Relaxed structures from a DFT study of Si on In's site at the coherent twin boundary on (111) in InAs (F-43m)

They can include metastable forms and reference structures, such as a clean host or a free molecule. Learned potentials proposed many of the starting structures, and made any amorphous part.

A guest at one site (As120In119Si, charge +1), relaxed in r2SCAN:
240
Lattice="12.9594 -7.4821 0 0 14.9643 0 0 0 35.287" pbc="T T T"
In 6.502 -3.753 -0.003
In 10.85 -3.761 0.014
In 4.276 -0.033 0.014
In 2.108 3.721 0.014
In 6.457 3.729 -0.003
In 10.792 3.797 0.014
In 8.683 7.449 0.014
In 0 7.508 -0.003
In 2.167 11.278 0.014
As 0 0 2.412
As 6.478 -3.74 2.637
As 10.789 -3.737 2.643
As 4.327 0.007 2.644
As 8.639 0 2.633
As 2.169 3.745 2.644
As 6.481 3.742 2.637
As 10.801 3.731 2.644
As 0 7.481 2.637
As 4.32 7.482 2.633
As 8.632 7.489 2.644
As 2.158 11.213 2.644
In 8.632 -4.983 3.532
In 6.488 -1.25 3.526
In 2.161 -1.247 3.461
In 10.798 -1.238 3.526
In 0 2.495 3.461
In 4.328 2.499 3.532
In 8.633 2.489 3.526
In 2.161 6.244 3.526
In 6.472 6.232 3.526
In 10.799 6.235 3.461
In 0 9.967 3.532
In 4.327 9.971 3.526
As 2.136 -1.233 6.109
As 0 2.465 6.109
As 10.825 6.249 6.109
As 8.638 -4.987 6.166
As 10.798 -1.252 6.161
As 6.477 -1.243 6.161
As 4.322 2.495 6.166
As 8.645 2.494 6.161
As 2.163 6.23 6.161
As 6.483 6.239 6.161
As 0.001 9.973 6.166
As 4.315 9.976 6.161
In 10.802 -6.236 7.041
In 4.302 -2.483 7.022
In 2.16 1.246 7.04
In 0.001 4.967 7.022
In 8.659 4.999 7.022
In 0.001 12.471 7.041
In 8.636 -2.493 7.055
In 10.802 1.242 7.055
In 6.484 1.251 7.055
In 4.326 4.989 7.055
In 2.159 8.724 7.055
In 6.478 8.733 7.055
As 10.802 -6.237 9.69
As 4.312 -2.49 9.678
As 8.638 -2.495 9.702
As 2.159 1.245 9.69
As 6.482 1.248 9.702
As 10.801 1.244 9.702
As 0.001 4.977 9.678
As 4.323 4.987 9.702
As 8.649 4.992 9.678
As 2.16 8.726 9.702
As 6.479 8.73 9.702
As 0.001 12.471 9.69
In 8.642 -4.99 10.58
In 10.804 -1.254 10.577
In 2.159 -1.247 10.58
In 6.473 -1.249 10.577
In 0 2.491 10.58
In 4.318 2.492 10.58
In 8.643 2.5 10.577
In 2.156 6.228 10.577
In 6.487 6.233 10.577
In 10.802 6.235 10.58
In 0 9.977 10.58
In 4.317 9.982 10.577
As 8.642 -4.99 13.223
As 2.161 -1.248 13.222
As 6.478 -1.249 13.22
As 10.803 -1.249 13.22
As 0.001 2.493 13.222
As 4.32 2.492 13.223
As 8.641 2.496 13.22
As 2.159 6.233 13.22
As 6.484 6.233 13.22
As 10.801 6.234 13.222
As 0.001 9.977 13.223
As 4.321 9.978 13.22
In 6.482 -3.743 14.106
In 10.801 -3.742 14.107
In 0.001 -0.001 14.105
In 4.321 -0.001 14.107
In 8.641 -0.001 14.098
In 2.161 3.74 14.107
In 6.479 3.739 14.106
In 10.8 3.74 14.107
In 0.001 7.482 14.106
In 4.321 7.481 14.098
In 8.641 7.481 14.107
In 2.161 11.222 14.107
As 8.641 -0.001 16.746
As 4.321 7.482 16.746
As 6.482 -3.742 16.752
As 10.801 -3.742 16.752
As 0.001 -0.001 16.751
As 4.321 -0.001 16.752
As 2.161 3.741 16.752
As 6.48 3.74 16.752
As 10.8 3.741 16.752
As 0.001 7.483 16.752
As 8.641 7.481 16.752
As 2.161 11.223 16.752
In 10.8 -6.236 17.633
In 4.321 -2.495 17.632
In 8.641 -2.493 17.633
In 2.16 1.246 17.633
In 6.481 1.245 17.633
In 10.799 1.246 17.633
In 0.001 4.988 17.632
In 4.32 4.989 17.633
In 8.639 4.987 17.632
In 2.162 8.728 17.633
In 6.479 8.727 17.633
In 0.001 12.47 17.633
As 10.801 -6.236 20.281
As 4.321 -2.495 20.28
As 8.641 -2.493 20.281
As 2.16 1.246 20.28
As 6.481 1.245 20.281
As 10.798 1.247 20.281
As 0 4.989 20.28
As 4.319 4.989 20.281
As 8.639 4.987 20.28
As 2.162 8.729 20.281
As 6.479 8.727 20.281
As 0 12.471 20.281
In 8.639 -4.988 21.156
In 2.161 -1.248 21.159
In 6.479 -1.249 21.162
In 10.801 -1.247 21.162
In 0 2.495 21.159
In 4.32 2.494 21.156
In 8.638 2.495 21.162
In 2.158 6.235 21.162
In 6.48 6.233 21.162
In 10.799 6.234 21.159
In 0 9.975 21.156
In 4.321 9.977 21.162
As 8.641 -4.989 23.806
As 6.479 -1.251 23.812
As 2.161 -1.248 23.809
As 10.803 -1.245 23.812
As 0 2.496 23.809
As 4.318 2.493 23.805
As 8.636 2.496 23.812
As 2.156 6.237 23.812
As 6.48 6.231 23.812
As 10.798 6.234 23.809
As 0 9.978 23.806
As 4.323 9.979 23.812
In 6.486 -3.745 24.701
In 10.798 -3.741 24.691
In -0.001 0 24.684
In 4.32 0.001 24.691
In 8.639 0 24.687
In 2.16 3.741 24.691
In 6.472 3.737 24.701
In 10.799 3.74 24.691
In -0.001 7.49 24.701
In 4.319 7.482 24.688
In 8.638 7.483 24.691
In 2.159 11.222 24.691
As 0 0.001 27.345
As 8.639 0.001 27.346
As 4.319 7.483 27.346
As 6.497 -3.751 27.365
As 10.799 -3.736 27.353
As 4.324 -0.001 27.353
As 2.16 3.747 27.353
As 6.461 3.732 27.365
As 10.796 3.739 27.353
As 0 7.504 27.365
As 8.635 7.481 27.353
As 2.163 11.221 27.353
In 6.486 -1.252 28.224
In 2.161 -1.247 28.212
In 10.802 -1.238 28.224
In 0 2.497 28.212
In 8.632 2.493 28.224
In 2.158 6.244 28.224
In 6.474 6.231 28.224
In 10.798 6.235 28.212
In 4.328 9.975 28.224
In 8.659 -4.998 28.256
In 4.301 2.484 28.255
In 0 10 28.256
As 8.674 -5.008 30.92
As 2.172 -1.253 30.867
As 6.492 -1.253 30.874
As 10.799 -1.231 30.874
As -0.001 2.509 30.867
As 4.284 2.475 30.919
As 8.626 2.488 30.874
As 6.466 6.229 30.874
As 10.786 6.229 30.867
As 2.159 6.25 30.874
As -0.001 10.018 30.92
As 4.332 9.97 30.874
In 4.334 -2.502 31.741
In 0 5.007 31.741
In 8.624 4.981 31.741
In 10.851 -6.264 31.771
In 8.653 -2.497 31.757
In 2.108 1.218 31.771
In 6.468 1.238 31.757
In 10.796 1.263 31.757
In 4.306 4.985 31.757
In 2.163 8.744 31.757
In 6.49 8.721 31.757
In 0 12.531 31.771
As 4.339 -2.505 34.388
As 8.676 -2.52 34.404
As 6.436 1.229 34.404
As 10.805 1.294 34.404
As -0.001 5.011 34.388
As 4.282 4.961 34.404
As 8.619 4.977 34.388
As 6.522 8.711 34.404
As 2.154 8.776 34.404
As 10.982 -6.34 34.475
As 1.976 1.142 34.475
As 0 12.683 34.475
Si 0 0.001 35.283
In 8.639 0.002 35.279
In 4.32 7.483 35.279
